Relaxed structures: I4/mmm Ba2ZrO4(001) on P42/nmc ZrO2(001)

4 cells of Ba2ZrO4(001) on 5 of ZrO2(001), with [100] along [120]; the film is strained by −3.9% and −3.9% in the plane and +3.0% along its normal. The learned potential PET-MAD placed the film on the substrate, for up to three pairs of terminations. DFT then relaxed up to 6 Å on each side of the interface, with the rest of the substrate held and the rest of the film rigid, and the same atoms of each slab alone.

The interface (24 Ba, 118 O and 47 Zr atoms), relaxed in r2SCAN+rVV10:
189
Lattice="3.5958 7.1917 0 -7.1917 3.5958 0 0 0 51.84" pbc="T T F"
O -5.412 3.603 6.639
O -1.817 3.603 6.639
O 1.779 3.603 6.639
O -1.817 7.199 6.639
O 1.779 7.199 6.639
Zr -1.815 1.804 7.586
Zr -5.41 5.4 7.586
Zr -1.815 5.4 7.586
Zr 1.781 5.4 7.586
Zr -1.815 8.995 7.586
O -3.612 1.808 8.524
O -0.016 1.808 8.524
O -3.612 5.404 8.524
O -0.016 5.404 8.524
O -3.612 9 8.524
O -5.41 3.605 9.256
O -1.815 3.605 9.256
O 1.781 3.605 9.256
O -1.815 7.201 9.256
O 1.781 7.201 9.256
Zr -3.615 3.597 10.226
Zr -0.019 3.597 10.226
Zr -3.615 7.193 10.226
Zr -0.019 7.193 10.226
Zr 3.577 7.193 10.226
O -0.006 1.799 11.231
O -3.602 5.395 11.231
O -0.006 5.395 11.231
O -3.602 8.991 11.231
O -0.006 8.991 11.231
O -5.395 3.596 11.836
O -1.799 3.596 11.836
O 1.796 3.596 11.836
O -1.8 7.192 11.836
O 1.796 7.192 11.836
Zr -1.798 1.798 12.845
Zr -5.394 5.394 12.845
Zr -1.798 5.394 12.845
Zr 1.798 5.394 12.845
Zr -1.798 8.99 12.845
O -3.596 1.798 13.886
O 0 1.798 13.886
O -3.596 5.394 13.886
O 0 5.394 13.886
O -3.596 8.99 13.886
O -5.394 3.596 14.405
O -1.798 3.596 14.405
O 1.798 3.596 14.405
O -1.798 7.192 14.405
O 1.798 7.192 14.405
Zr 0 0 15.446
Zr -3.596 3.596 15.446
Zr 0 3.596 15.446
Zr -3.596 7.192 15.446
Zr 0 7.192 15.446
O -3.596 1.798 16.487
O 0 1.798 16.487
O -3.596 5.394 16.487
O 0 5.394 16.487
O -3.596 8.99 16.487
O -5.394 3.596 17.006
O -1.798 3.596 17.006
O 1.798 3.596 17.006
O -1.798 7.192 17.006
O 1.798 7.192 17.006
Zr -1.798 1.798 18.047
Zr -5.394 5.394 18.047
Zr -1.798 5.394 18.047
Zr 1.798 5.394 18.047
Zr -1.798 8.99 18.047
O -3.597 1.805 19.055
O 0.001 1.8 19.059
O -3.598 5.389 19.063
O 0.001 5.402 19.06
O -3.598 8.996 19.063
O -1.809 7.193 19.65
O -5.408 3.599 19.666
O -1.806 3.605 19.655
O 1.789 3.603 19.673
O 1.79 7.195 19.667
Zr -3.598 3.625 20.66
Zr -0.006 3.612 20.667
Zr -3.592 7.193 20.663
Zr -0.007 7.164 20.664
Zr 3.593 7.188 20.669
O -0.093 1.807 21.64
O -3.69 5.414 21.64
O -0.102 5.387 21.634
O -3.663 8.983 21.649
O -0.072 8.989 21.629
O -5.49 3.619 22.386
O -1.934 3.632 22.355
O 1.671 3.616 22.439
O 1.691 7.149 22.384
O -1.867 7.169 22.351
Zr -1.922 1.806 23.237
Zr -5.559 5.405 23.349
Zr -1.903 5.4 23.331
Zr -1.82 8.976 23.266
Zr 1.788 5.396 23.393
O -0.202 1.741 24.234
O -0.08 5.345 24.244
O -3.736 5.487 24.243
O -3.555 8.975 24.251
O -0.062 9.006 24.262
Ba -2.008 1.123 27.036
O 0.841 2.013 27.043
Ba -5.58 2.89 27.029
O -2.839 3.822 27.044
O 2.41 5.623 27.021
Ba -3.762 6.493 27.028
O -1.119 7.39 27.04
Ba -0.185 4.693 27.06
Zr 0.738 2.006 29.143
O -4.156 2.206 29.111
O -1.253 2.523 29.116
O -6.987 3.616 29.103
Zr 2.499 5.615 29.143
O -3.071 7.955 29.137
Zr -2.867 3.808 29.152
O 1.246 3.997 29.187
O -4.468 5.083 29.179
O -1.6 5.423 29.183
O 0.903 6.911 29.151
Zr -1.089 7.407 29.152
Ba -1.971 1.12 31.289
O 0.717 1.996 31.324
Ba -5.573 2.915 31.276
O -2.861 3.785 31.327
Ba -0.178 4.709 31.298
O 2.515 5.629 31.317
Ba -3.775 6.518 31.283
O -1.089 7.425 31.325
O -1.977 1.111 33.97
O -5.572 2.909 33.97
O -0.179 4.707 33.97
O -3.775 6.505 33.97
Ba 0.72 2.014 34.063
Ba -2.876 3.812 34.063
Ba 2.518 5.609 34.063
Ba -1.078 7.407 34.063
O -0.179 0.214 36.133
Zr -1.977 1.113 36.133
O -3.775 2.012 36.133
Zr -5.572 2.911 36.133
O -1.076 2.91 36.134
O 1.619 3.81 36.133
O -4.672 4.708 36.134
Zr -0.179 4.709 36.133
O -1.977 5.608 36.133
Zr -3.774 6.507 36.133
O 0.722 6.506 36.134
O -2.874 8.304 36.134
Ba 0.72 2.014 38.203
Ba -2.876 3.812 38.203
Ba 2.518 5.61 38.203
Ba -1.078 7.408 38.203
O -1.977 1.113 38.297
O -5.572 2.911 38.297
O -0.179 4.709 38.297
O -3.774 6.507 38.297
O 0.719 2.018 40.864
O -2.877 3.815 40.864
O 2.517 5.613 40.864
O -1.079 7.411 40.864
Ba -1.98 1.117 40.963
Ba -5.575 2.915 40.963
Ba -0.182 4.713 40.963
Ba -3.778 6.511 40.963
O -0.19 0.221 43.05
O -3.786 2.018 43.05
Zr 0.717 2.016 43.048
O -1.088 2.902 43.047
Zr -2.879 3.813 43.048
O 1.608 3.817 43.05
O -4.684 4.699 43.047
O -1.988 5.614 43.05
Zr 2.515 5.611 43.048
O 0.71 6.497 43.047
Zr -1.081 7.409 43.048
O -2.886 8.295 43.047
Ba -1.976 1.122 45.097
Ba -5.571 2.92 45.097
Ba -0.178 4.718 45.097
Ba -3.774 6.516 45.097
O 0.72 2.014 45.161
O -2.876 3.812 45.161
O 2.518 5.61 45.161
O -1.078 7.408 45.161

The strained slab of I4/mmm Ba2ZrO4(001) alone (24 Ba, 48 O and 12 Zr atoms), relaxed in r2SCAN+rVV10:
84
Lattice="3.5958 7.1917 0 -7.1917 3.5958 0 0 0 32" pbc="T T F"
Ba -1.977 1.112 6.944
Ba -5.573 2.91 6.945
Ba -0.177 4.709 6.944
Ba -3.775 6.505 6.944
O 0.718 2.003 6.953
O -2.873 3.801 6.953
O 2.521 5.6 6.953
O -1.08 7.397 6.953
O -4.168 2.203 9.047
O -6.975 3.606 9.05
O 1.226 4.001 9.047
O -4.476 5.097 9.046
O -1.582 5.404 9.049
O 0.918 6.895 9.046
O -3.073 7.903 9.049
Zr 0.72 2.006 9.054
O -1.276 2.509 9.051
Zr -2.875 3.804 9.054
Zr 2.519 5.602 9.055
Zr -1.078 7.4 9.054
Ba -1.977 1.107 11.197
O 0.722 2.005 11.233
Ba -5.572 2.905 11.197
O -2.876 3.803 11.233
Ba -0.178 4.703 11.196
O 2.517 5.601 11.233
Ba -3.775 6.5 11.196
O -1.077 7.399 11.233
O -1.976 1.102 13.877
O -5.572 2.9 13.877
O -0.178 4.697 13.877
O -3.774 6.495 13.877
Ba 0.721 2.004 13.969
Ba -2.875 3.802 13.969
Ba 2.519 5.6 13.969
Ba -1.077 7.398 13.969
O -0.178 0.204 16.039
Zr -1.976 1.103 16.039
O -3.774 2.002 16.039
Zr -5.572 2.901 16.039
O -1.075 2.901 16.041
O 1.62 3.8 16.039
O -4.671 4.699 16.041
Zr -0.178 4.699 16.039
O -1.976 5.598 16.039
Zr -3.774 6.497 16.039
O 0.723 6.496 16.041
O -2.873 8.294 16.041
Ba 0.721 2.005 18.11
Ba -2.875 3.803 18.11
Ba 2.519 5.601 18.11
Ba -1.077 7.399 18.11
O -1.976 1.103 18.204
O -5.572 2.901 18.204
O -0.178 4.699 18.204
O -3.774 6.497 18.204
O 0.72 2.008 20.771
O -2.876 3.806 20.771
O 2.518 5.604 20.771
O -1.078 7.401 20.771
Ba -1.979 1.108 20.869
Ba -5.575 2.906 20.869
Ba -0.181 4.704 20.869
Ba -3.777 6.502 20.869
O -0.189 0.211 22.956
O -3.785 2.009 22.956
Zr 0.718 2.006 22.955
O -1.088 2.892 22.953
Zr -2.878 3.804 22.955
O 1.609 3.807 22.956
O -4.683 4.69 22.953
O -1.987 5.605 22.956
Zr 2.516 5.602 22.955
O 0.71 6.488 22.953
Zr -1.08 7.4 22.955
O -2.885 8.286 22.953
Ba -1.975 1.112 25.004
Ba -5.571 2.91 25.004
Ba -0.177 4.708 25.004
Ba -3.773 6.506 25.004
O 0.721 2.005 25.067
O -2.875 3.803 25.067
O 2.519 5.601 25.067
O -1.077 7.398 25.067
